Relaxed point defects in MoRuSi (Pnma)

Each is one defect in a periodic cell, named by the atoms that it adds and removes. Nearby atoms may have rearranged, and its site needn't be the most stable one. Unless it was free, the lattice is the bulk crystal's, which may come from another functional.

One Mo vacancy (Mo15Ru16Si16), relaxed in r2SCAN:
47
Lattice="-6.2425 0 7.1269 -6.2425 0 -7.1269 6.2425 -7.5154 0" pbc="T T T"
Si -1.375 -6.576 -5.954
Mo -3.221 -4.854 -5.901
Mo -6.351 -1.145 -4.888
Si -4.48 -2.936 -4.466
Si 1.548 -6.576 -4.331
Ru -2.192 -2.927 -4.044
Ru -4.087 -1.007 -3.163
Ru -3.964 -4.927 -3.114
Si -1.595 -4.863 -2.768
Si -7.837 -0.773 -2.768
Si -1.733 -0.996 -2.704
Ru 0.055 -6.576 -2.36
Mo -6.049 -2.963 -2.359
Mo -3.013 -2.922 -1.352
Mo -2.865 -6.576 -1.08
Mo 3.403 -6.576 -1.124
Si -4.787 -4.757 -0.873
Si 1.471 -4.678 -0.935
Si -4.772 -0.958 -0.935
Ru -0.903 -4.711 -0.469
Ru -7.146 -0.925 -0.469
Ru -7.182 -4.744 -0.447
Ru -0.939 -0.892 -0.447
Ru 0.924 -6.576 0.32
Ru -5.3 -2.838 0.399
Ru 0.943 -2.798 0.399
Ru -5.354 -6.576 0.505
Si -7.787 -2.817 0.769
Si -1.545 -2.819 0.769
Si -1.33 -6.576 0.979
Mo -3.243 -4.851 1.225
Mo -9.485 -0.785 1.225
Mo -3.221 -0.782 1.226
Mo -6.351 -4.491 2.239
Mo -0.159 -4.567 2.323
Mo -6.402 -1.069 2.323
Si 1.537 -6.576 2.541
Si -4.48 -2.7 2.661
Ru -2.192 -2.708 3.083
Ru -2.204 -6.576 3.192
Ru -4.087 -4.629 3.964
Ru -3.964 -0.709 4.013
Si -1.733 -4.64 4.423
Mo 0.109 -6.576 4.781
Mo -6.049 -2.672 4.768
Mo -3.013 -2.714 5.775
Si -4.787 -0.879 6.254

One Ru vacancy (Mo16Ru15Si16), relaxed in r2SCAN:
47
Lattice="-6.2425 0 7.1269 -6.2425 0 -7.1269 6.2425 -7.5154 0" pbc="T T T"
Si -1.456 -6.576 -6.241
Mo -3.267 -4.626 -5.864
Mo -6.362 -0.772 -4.852
Si -4.644 -2.82 -4.393
Ru -2.216 -6.576 -3.983
Ru -2.188 -2.812 -3.965
Ru -4.041 -4.688 -3.091
Ru -4.073 -0.916 -3.14
Si -1.626 -4.703 -2.69
Si -7.868 -0.933 -2.69
Si -1.706 -0.904 -2.692
Mo 0.26 -6.576 -2.414
Mo -6.114 -2.946 -2.26
Mo 0.128 -2.69 -2.26
Mo -3.034 -6.576 -1.303
Mo 3.242 -6.576 -1.251
Mo -2.975 -2.875 -1.223
Si 1.444 -4.636 -0.875
Si -4.799 -1 -0.875
Si -4.846 -4.898 -0.762
Si -11.088 -0.739 -0.762
Ru -7.2 -4.725 -0.443
Ru -0.918 -4.666 -0.438
Ru -7.161 -0.97 -0.438
Ru -0.957 -0.911 -0.443
Ru 0.941 -6.576 0.384
Ru -5.321 -2.903 0.461
Ru 0.921 -2.734 0.461
Si -1.506 -6.576 0.795
Si -7.64 -2.842 0.924
Si -1.398 -2.794 0.924
Mo -3.26 -4.553 1.278
Mo -9.502 -1.084 1.278
Mo -3.267 -1.01 1.263
Mo -6.362 -4.865 2.275
Mo -0.142 -4.809 2.316
Mo -6.385 -0.827 2.316
Si -4.512 -6.576 2.443
Si 1.732 -6.576 2.642
Si -4.644 -2.817 2.734
Ru -2.223 -6.576 3.06
Ru -2.188 -2.825 3.162
Ru -4.073 -4.72 3.987
Ru -4.041 -0.949 4.036
Si -1.706 -4.732 4.435
Mo 0.183 -6.576 4.724
Mo -2.975 -2.762 5.904

One Si vacancy (Mo16Ru16Si15), relaxed in r2SCAN:
47
Lattice="-6.2425 0 7.1269 -6.2425 0 -7.1269 6.2425 -7.5154 0" pbc="T T T"
Si -1.488 -6.576 -6.305
Mo -3.235 -4.546 -5.896
Mo -6.369 -0.811 -4.801
Si -4.695 -2.844 -4.337
Ru -2.181 -6.576 -4.02
Ru -2.194 -2.821 -3.972
Ru -4.047 -4.71 -3.115
Ru -4.028 -0.927 -3.142
Si -1.672 -4.724 -2.666
Si -7.915 -0.912 -2.666
Si -1.665 -0.907 -2.697
Mo 0.215 -6.576 -2.412
Mo 0.074 -2.939 -2.203
Mo -6.168 -2.698 -2.203
Mo 3.27 -6.576 -1.347
Mo -2.934 -6.576 -1.184
Mo -2.955 -2.807 -1.196
Si 1.462 -4.704 -0.896
Si -4.834 -4.634 -0.912
Si -4.78 -0.933 -0.896
Ru -7.175 -4.653 -0.438
Ru -0.932 -0.983 -0.438
Ru -1.027 -5.017 -0.335
Ru -7.269 -0.619 -0.335
Ru -5.268 -6.576 0.331
Ru 0.99 -6.576 0.401
Ru 0.902 -2.87 0.494
Ru -5.341 -2.767 0.494
Si -1.373 -2.919 0.91
Si -7.616 -2.718 0.91
Mo -3.338 -4.476 1.238
Mo -9.581 -1.161 1.238
Mo -3.235 -1.091 1.231
Mo -0.151 -4.935 2.343
Mo -6.369 -4.826 2.325
Mo -6.393 -0.701 2.343
Si -4.452 -6.576 2.541
Si 1.794 -6.576 2.613
Si -4.695 -2.792 2.79
Ru -2.141 -6.576 2.883
Ru -2.194 -2.816 3.155
Ru -4.028 -4.71 3.985
Ru -4.047 -0.926 4.012
Si -1.665 -4.73 4.43
Mo 0.161 -6.576 4.718
Mo -2.955 -2.829 5.931
Si -4.834 -1.003 6.215
